Relaxed surfaces of LaIrRb3O6 (R-3c)

Miller indices refer to the conventional cell with roughly a = 10.9 Å, c = 12.1 Å. A slab's termination, or an adsorbate's site, needn't be the most stable one. Unless it was free, the lattice is the bulk crystal's, which may come from another functional.

A (11-20) slab (4 Ir, 4 La, 24 O and 12 Rb atoms), relaxed in r2SCAN:
44
Lattice="7.4463 0 0 -0.9255 10.1561 0 0 0 25.2658" pbc="T T F"
Rb 0.895 0.759 8.117
Rb 2.368 4.319 8.117
O 0.075 6.137 8.382
O 2.26 9.098 8.382
Rb 4.891 7.617 8.521
O 3.268 1.707 9.043
O -0.006 3.372 9.043
O 5.581 0.212 9.243
O 5.127 4.865 9.243
La 5.354 2.539 9.813
Ir 6.961 5.081 9.898
La 1.168 7.617 9.899
Ir 2.821 10.153 9.899
O 1.356 5.317 10.577
O 0.98 9.918 10.577
O 6.542 6.778 10.791
O 3.24 8.456 10.791
O 4.296 1.081 11.434
O 6.412 3.997 11.434
Rb 1.631 2.539 11.5
Rb 4.033 5.756 11.918
Rb 5.748 9.478 11.918
Rb 0.31 5.757 13.348
Rb 2.025 9.478 13.348
O 0.571 1.081 13.832
Rb 5.353 2.539 13.766
O 2.688 3.997 13.832
O 2.818 6.778 14.475
O -0.484 8.456 14.475
O 5.078 5.317 14.689
O 4.702 9.917 14.689
Ir 3.237 5.081 15.367
La 4.89 7.617 15.367
Ir -0.903 10.153 15.367
La 1.629 2.539 15.453
O 1.857 0.213 16.023
O 1.402 4.866 16.023
O 6.989 1.706 16.223
O 3.716 3.371 16.223
Rb 1.167 7.617 16.745
O 3.798 6.137 16.884
O 5.983 9.097 16.884
Rb 4.615 0.759 17.148
Rb 6.089 4.319 17.149

A (12-32) slab (8 Ir, 8 La, 48 O and 24 Rb atoms), relaxed in r2SCAN:
88
Lattice="10.1982 0 0 -0.6758 13.1445 0 0 0 28.1456" pbc="T T F"
La 7.163 3.295 7.814
O 8.387 5.3 8.219
O 5.486 2.29 8.347
O 9.355 2.736 8.316
Rb -0.252 7.514 8.284
Rb 1.776 1.989 8.564
O 0.956 4.88 8.722
Rb 4.909 12.831 9.134
O 7.449 11.62 9.286
O -0.149 12.385 9.252
Ir 9.474 4.292 9.482
Ir 9.018 10.784 9.732
O 8.196 9.122 9.784
O 0.613 9.876 9.78
O 7.767 3.693 10.185
Rb 3.462 8.678 10.151
Rb 6.857 6.516 10.292
Rb 8.85 0.985 10.623
O 9.639 5.837 10.715
O 4.068 5.9 10.672
O 0.362 3.305 10.818
La 1.749 5.24 10.922
La 1.403 11.821 10.9
O 3.459 0.617 11.056
Rb 5.104 3.042 11.145
O 3.683 11.238 11.313
O 9.266 11.224 11.542
O 6.183 0.236 11.764
Rb 6.395 10.503 11.864
Rb -0.361 8.329 12.204
O 2.35 7.173 12.274
O 5.093 7.963 12.277
Ir 3.761 12.843 12.48
Ir 4.081 6.287 12.575
O 3.076 4.65 12.862
O 5.812 5.421 12.854
Rb 8.586 4.205 12.969
Rb 1.714 2.002 13.188
O 2.03 12.275 13.184
O 4.515 1.278 13.607
O 9.147 1.318 13.67
Rb 3.073 9.53 13.824
O 4.758 11.915 13.882
La 6.84 0.739 13.993
La 6.43 7.331 14.152
O 7.836 9.299 14.263
Rb 9.521 11.685 14.321
O 4.123 6.752 14.476
O 8.755 6.792 14.538
Rb 1.358 6.068 14.958
O 0.366 8.94 14.962
Rb 4.684 3.865 15.176
O 7.458 2.649 15.292
O -0.005 3.42 15.284
Ir 9.189 1.784 15.571
Ir 8.833 8.372 15.665
O 8.177 0.107 15.869
O 0.722 0.897 15.872
Rb 2.757 12.886 15.942
Rb 6.2 10.712 16.281
O 7.087 7.834 16.381
O 3.329 9.991 16.604
O 8.911 9.977 16.833
Rb 8.166 5.028 17.001
O 9.811 7.453 17.09
La 1.322 2.83 17.223
La 0.993 9.393 17.246
O 2.71 4.765 17.327
O 3.631 2.233 17.431
O 9.202 2.171 17.474
Rb 4.42 7.086 17.522
Rb 6.413 1.554 17.853
O 5.503 4.377 17.96
Rb 9.132 12.536 17.995
Ir 3.576 10.431 18.413
O 1.784 11.339 18.366
O 4.398 12.093 18.361
Ir 3.796 3.778 18.664
O 2.545 8.829 18.894
O 5.146 9.595 18.859
Rb 7.686 8.384 19.012
O 2.116 3.191 19.424
Rb 1.296 6.082 19.582
O 3.915 5.334 19.83
O 7.784 5.78 19.799
Rb 3.324 0.557 19.861
O 4.883 2.77 19.926
La 6.107 4.775 20.332

A (01-12) slab (6 Ir, 6 La, 36 O and 18 Rb atoms), relaxed in r2SCAN with the first 26 atoms held:
66
Lattice="7.4463 0 0 0 10.853 0 0 0 30.5156" pbc="T T F"
O 6.026 0.889 12.409
O 2.303 4.538 12.409
O 1.34 6.976 13.028
O 5.063 9.303 13.028
Rb 1.094 1.97 13.405
Rb 4.818 3.457 13.405
O 3.768 0.661 13.86
O 0.045 4.765 13.86
Ir 5.595 0 14.1
Ir 1.872 5.426 14.1
O 3.7 6.087 14.341
O 7.423 10.192 14.341
Rb 6.373 7.396 14.796
Rb 2.65 8.883 14.796
O 6.128 1.55 15.173
O 2.404 3.877 15.173
O 1.441 6.315 15.791
O 5.164 9.964 15.791
La 7.226 0 16.639
Rb 3.502 1.487 16.639
Rb 7.226 3.939 16.639
La 3.502 5.426 16.639
O 5.564 6.315 17.488
O 1.841 9.964 17.488
O 0.877 1.55 18.106
O 4.6 3.877 18.106
O 6.596 5.674 7.317
O 2.453 0.799 7.478
Rb 1.678 7.252 8.197
Rb 5.403 9.153 8.267
O 4.301 6.31 8.797
O 0.539 10.12 8.845
Ir 2.244 0.028 9.015
Ir 6.061 5.7 8.971
Rb 3.056 3.545 9.287
O 4.217 0.745 9.445
Rb 6.762 1.978 9.395
O 0.573 4.924 9.404
O 2.884 9.333 9.92
O 6.592 7.125 10.105
O 5.588 4.562 10.415
O 1.82 0.937 10.626
La 3.982 0.038 11.543
La 0.25 5.395 11.545
Rb 3.917 6.935 11.575
Rb 0.228 9.37 11.599
Rb 0.62 7.352 18.527
Rb 4.343 8.927 18.527
O 3.306 6.126 18.908
O 7.029 10.154 18.908
Ir 1.391 0.022 19.184
Ir 5.114 5.404 19.184
O 3.183 0.704 19.504
O 6.906 4.722 19.504
Rb 5.807 1.884 19.918
Rb 2.084 3.542 19.918
O 5.677 6.922 20.356
O 1.954 9.358 20.356
O 0.865 0.944 20.793
O 4.589 4.482 20.793
Rb 3.073 6.949 21.499
Rb 6.796 9.33 21.499
La 2.906 0.143 21.802
La 6.629 5.284 21.802
O 4.86 0.091 22.21
O 1.137 5.335 22.209

A (10-11) slab (4 Ir, 4 La, 24 O and 12 Rb atoms), relaxed in r2SCAN with the first 16 atoms held:
44
Lattice="7.4463 0 0 -0.4627 7.4319 0 0 0 29.727" pbc="T T F"
Rb 1.167 4.119 12.686
O 4.693 7.258 12.896
O 0.07 1.372 13.248
Ir 6.521 6.939 13.524
O 5.989 5.075 13.8
O 0.902 6.621 14.151
Rb 4.891 2.328 14.361
O 6.552 0.014 15.366
La 1.167 1.242 15.378
O 2.265 3.376 15.39
Rb 3.575 5.977 15.378
Rb -0.148 4.891 16.394
O 3.229 1.173 16.604
O 4.625 3.624 16.956
Ir 2.798 2.977 17.231
O 0.97 2.33 17.507
La 1.517 1.896 7.912
O 2.693 4.122 7.989
Rb 4.328 6.571 8.096
O 0.074 0.461 8.162
O 3.589 1.737 9.025
Rb 0.342 5.425 9.176
O 5.092 4.197 9.509
Ir 3.271 3.555 9.721
O 1.402 2.905 9.977
O 2.857 5.343 10.463
Rb 6.215 1.595 10.596
Rb 2.438 0.522 11.577
O 3.771 3.066 11.561
La 4.866 5.189 11.704
O 6.941 6.421 11.691
O 2.329 4.771 17.845
Rb 5.774 1.13 17.996
O 6.541 5.982 18.842
O 3.348 2.607 19.094
La 4.356 4.786 19.08
Rb 2.177 0.044 19.189
Rb 0.736 3.456 20.168
O 4.432 6.836 20.251
O 7.145 0.813 20.712
Ir 6.34 6.415 20.656
O 5.684 4.573 20.976
O 0.506 5.999 21.386
Rb 4.76 1.858 21.605

A (10-14) slab (8 Ir, 8 La, 48 O and 24 Rb atoms), relaxed in r2SCAN:
88
Lattice="10.853 0 0 0 13.1618 0 0 0 27.1379" pbc="T T F"
O 6.828 0.119 8.168
O 9.314 4.934 8.247
O 4.025 6.699 8.167
O 1.54 11.515 8.246
Rb 2.339 0.829 8.262
Rb 8.514 7.41 8.262
O 4.842 2.006 8.551
O 6.011 8.587 8.551
La 10.774 3.864 9.112
La 0.08 10.445 9.112
Rb 6.816 4.021 9.226
Rb 4.038 10.601 9.226
Ir 5.683 0.647 9.379
Ir 5.17 7.227 9.379
O 3.997 0.198 10.379
Rb 8.893 0.45 10.371
O 0.633 1.872 10.377
O 4.47 5.604 10.388
O 6.856 6.779 10.379
Rb 1.961 7.031 10.371
O 10.22 8.453 10.377
O 6.384 12.185 10.388
O 9.311 3.31 10.885
O 1.543 9.891 10.885
O 6.064 1.623 11.029
O 4.79 8.204 11.029
Rb 3.501 3.072 11.063
Rb 7.352 9.653 11.063
O 0.85 4.473 11.177
O 10.003 11.054 11.177
Rb 9.361 6.14 11.932
Rb 1.492 12.721 11.932
Ir 0.023 2.856 11.965
Ir 10.83 9.437 11.965
La 5.532 6.268 12.296
La 5.321 12.849 12.296
O 10.012 1.268 12.741
O 0.842 7.849 12.741
O 1.605 2.406 13.009
O 9.248 8.987 13.009
Rb 7.434 2.882 13.252
Rb 3.419 9.463 13.252
O 10.238 3.825 13.521
O 0.616 10.406 13.521
O 4.811 4.327 13.617
O 6.042 10.908 13.617
Rb 2.007 5.27 13.886
Rb 8.846 11.851 13.886
O 7.031 5.745 14.129
O 3.821 12.326 14.129
O 6.268 0.302 14.397
O 4.585 6.883 14.397
La 0.105 1.884 14.842
La 10.748 8.465 14.842
Rb 3.935 2.011 15.206
Ir 5.449 5.296 15.173
Rb 6.918 8.592 15.206
Ir 5.404 11.877 15.173
O 6.276 3.679 15.961
O 4.576 10.26 15.961
Rb 8.927 5.08 16.075
O 0.636 6.529 16.109
Rb 1.926 11.661 16.075
O 10.216 13.11 16.109
O 3.884 4.841 16.253
O 6.969 11.422 16.253
O 9.896 2.548 16.75
Rb 7.387 1.12 16.767
O 1.429 1.373 16.759
O 6.059 6.28 16.761
Rb 3.466 7.701 16.767
O 9.423 7.954 16.758
O 0.957 9.129 16.75
O 4.793 12.861 16.761
Ir 10.596 0.924 17.759
Ir 0.256 7.505 17.759
Rb 1.389 4.131 17.912
Rb 9.464 10.712 17.912
La 5.346 4.287 18.026
La 5.506 10.868 18.026
O 10.269 6.146 18.587
O 0.585 12.726 18.587
Rb 3.088 0.742 18.876
O 3.887 3.218 18.892
Rb 7.765 7.323 18.876
O 6.965 9.798 18.891
O 9.451 1.451 18.97
O 1.401 8.034 18.97

A (21-34) slab (10 Ir, 10 La, 60 O and 30 Rb atoms, net moment 0.3 μB), relaxed in r2SCAN with the first 38 atoms held:
110
Lattice="7.4463 0 0 0.9255 23.9644 0 0 0 27.4089" pbc="T T F"
Rb 2.02 7.605 11.609
O 3.793 15.65 11.719
O 3.229 10.353 11.796
O 5.088 18.005 11.903
Rb 4.891 12.864 12.035
O 6.451 21.474 12.076
Rb 5.743 8.952 12.239
O 7.415 23.945 12.549
O 6.09 4.004 12.56
Rb 7.761 18.997 12.87
O 7.053 6.475 13.033
Rb 1.167 15.085 13.074
O 0.97 9.944 13.206
O 2.829 17.596 13.313
O 2.265 12.299 13.39
Rb 4.038 20.344 13.5
O 1.365 21.722 13.642
La 0.705 4.45 13.704
Ir 2.798 10.441 13.704
La 4.891 16.432 13.704
Ir 6.984 22.423 13.704
O 5.156 23.124 13.767
Rb 1.557 0.538 13.909
O 3.33 8.583 14.019
O 2.766 3.286 14.096
O 4.625 10.938 14.203
Rb 4.428 5.797 14.335
O 5.989 14.407 14.376
Rb 5.28 1.885 14.539
O 6.952 16.878 14.849
O 6.552 20.902 14.859
Rb 7.299 11.93 15.169
O 7.516 23.372 15.333
Rb 0.705 8.018 15.374
O 0.507 2.877 15.506
O 2.367 10.529 15.613
O 1.803 5.232 15.69
Rb 3.575 13.277 15.8
O 7.603 14.159 8.069
O 1.013 0.195 8.635
Rb 0.726 9.162 8.558
Rb 1.114 4.975 8.651
O 3.142 7.831 8.841
O 2.225 2.529 8.967
La 1.633 18.457 9.009
Rb 4.042 10.728 9.056
O 1.447 11.988 9.149
O 5.277 13.244 9.069
O 7.698 19.866 9.093
La 4.821 6.62 9.167
Ir 7.081 12.853 9.22
Rb 2.73 14.649 9.218
Ir 2.549 0.759 9.38
O 3.793 17.407 9.521
O 4.054 22.872 9.584
O 4.409 1.185 9.78
O 6.003 4.606 9.793
Rb 5.177 20.124 9.794
Rb 6.175 16.092 9.909
O 6.603 11.114 10.148
O 6.9 7.121 10.159
Rb 7.031 2.052 10.366
Rb 1.463 22.004 10.611
O 1.457 16.954 10.806
O 7.504 13.591 10.901
O 2.707 19.309 11.014
O 2.255 0.817 11.238
Rb 3.59 3.472 11.291
O 0.911 4.87 11.331
Ir 6.521 5.534 11.401
O 4.66 6.26 11.414
La 1.148 11.487 11.448
Ir 3.271 17.507 11.382
La 5.349 23.486 11.427
Ir 2.325 3.375 16.027
La 4.447 9.395 15.961
O 0.935 14.622 15.995
Ir 6.52 15.348 16.008
La 1.172 21.361 15.982
O 4.684 16.012 16.078
Rb 2.005 17.41 16.118
O 3.341 20.066 16.171
O 2.888 1.573 16.395
O 5.538 7.291 16.508
O 4.139 3.928 16.602
Rb 5.058 22.843 16.798
Rb 6.011 18.83 17.043
O 6.438 9.768 17.26
O 6.142 13.761 17.25
Rb 6.867 4.79 17.5
Rb 0.418 0.758 17.615
O 7.039 16.276 17.616
O 1.186 19.697 17.629
O 2.466 21.974 17.825
O 1.802 3.475 17.888
Ir 3.046 20.123 18.028
Rb 2.865 6.233 18.19
Ir 5.96 8.029 18.189
La 0.774 14.262 18.242
O 5.344 1.016 18.315
O 0.319 7.638 18.34
O 4.149 8.894 18.26
La 3.963 2.425 18.4
Rb 1.554 10.154 18.353
O 3.371 18.353 18.442
O 2.453 13.051 18.568
Rb 4.482 15.907 18.758
O 4.583 20.687 18.774
Rb 4.87 11.72 18.851
O 5.438 6.723 19.34

A (11-23) slab (8 Ir, 8 La, 48 O and 24 Rb atoms, net moment 1.1 μB), relaxed in r2SCAN with the first 32 atoms held:
88
Lattice="7.4463 0 0 0.4627 17.0531 0 0 0 28.3843" pbc="T T F"
O 7.516 15.189 11.859
Ir 2.798 2.156 11.99
O 5.989 6.176 12.12
O 6.952 8.688 12.256
O 4.625 2.715 12.416
O 3.33 0.357 12.552
La 1.167 13.273 12.798
Rb 7.299 3.829 13.241
Rb 4.891 14.692 13.241
O 3.229 12.172 13.343
Rb 2.02 9.424 13.528
O 0.902 6.634 13.639
Ir 6.521 7.336 13.606
O 4.693 8.039 13.573
Rb 3.575 5.249 13.683
O 2.367 2.501 13.869
Rb 5.743 10.844 13.971
Rb 1.167 17.033 13.971
La 4.428 1.4 14.414
O 2.265 14.315 14.659
O 0.97 11.957 14.795
O 6.09 5.984 14.955
O 7.053 8.496 15.091
Ir 2.798 12.517 15.222
O 5.989 16.537 15.352
O 6.489 1.996 15.488
O 4.625 13.076 15.648
O 3.33 10.718 15.784
La 0.705 6.58 16.029
Rb 4.428 8 16.472
Rb 7.299 14.19 16.472
O 2.766 5.479 16.574
O 3.026 10.232 7.809
La 6.52 16.082 7.947
O 6.742 0.953 8.338
O 1.398 8.285 8.61
O 6.668 13.165 8.727
Ir 3.06 8.931 8.984
O 3.817 7.267 9.066
O 0.692 15.332 9.097
La 0.905 2.421 9.378
Rb 7.505 10.661 9.415
O 4.879 9.609 9.501
O 7.313 4.117 9.557
Rb 4.083 12.325 9.69
Rb 4.707 4.324 9.888
O 5.549 15.214 9.879
O 3.235 1.76 10.168
Ir 7.149 14.083 10.253
Rb 2.84 16.055 10.4
O 1.433 13.187 10.546
Rb 1.036 6.323 10.648
O 2.631 9.257 10.735
Rb 5.823 0.594 11.077
La 4.983 8.122 11.185
O 2.32 3.886 11.484
O 6.426 12.823 11.512
O 0.989 1.54 11.613
Rb 1.522 2.831 16.639
Ir 6.063 0.651 16.839
O 4.246 1.34 16.824
Rb 3.567 15.622 16.875
O 0.929 16.98 16.925
Rb 0.768 10.233 17.075
O 2.361 12.827 17.144
Rb 5.243 4.268 17.228
La 4.414 11.721 17.566
O 1.808 7.691 17.836
O 0.459 5.315 17.976
O 6.113 16.301 18.224
O 6.618 1.804 18.38
Ir 2.381 5.838 18.499
O 5.64 10.1 18.743
O 4.115 6.456 18.824
O 2.755 4.033 18.952
La 0.752 16.905 19.199
Rb 3.922 1.565 19.431
Rb 6.841 7.66 19.534
O 4.58 12.278 19.807
O 2.617 16.161 19.751
O 0.534 10.579 20.016
Ir 6.353 11.444 19.995
Rb 2.979 8.755 20.123
Rb 1.947 13.052 20.117
Rb 0.314 3.934 20.172
O 1.72 6.272 20.197
Rb 5.006 14.869 20.469
O 6.878 12.886 21
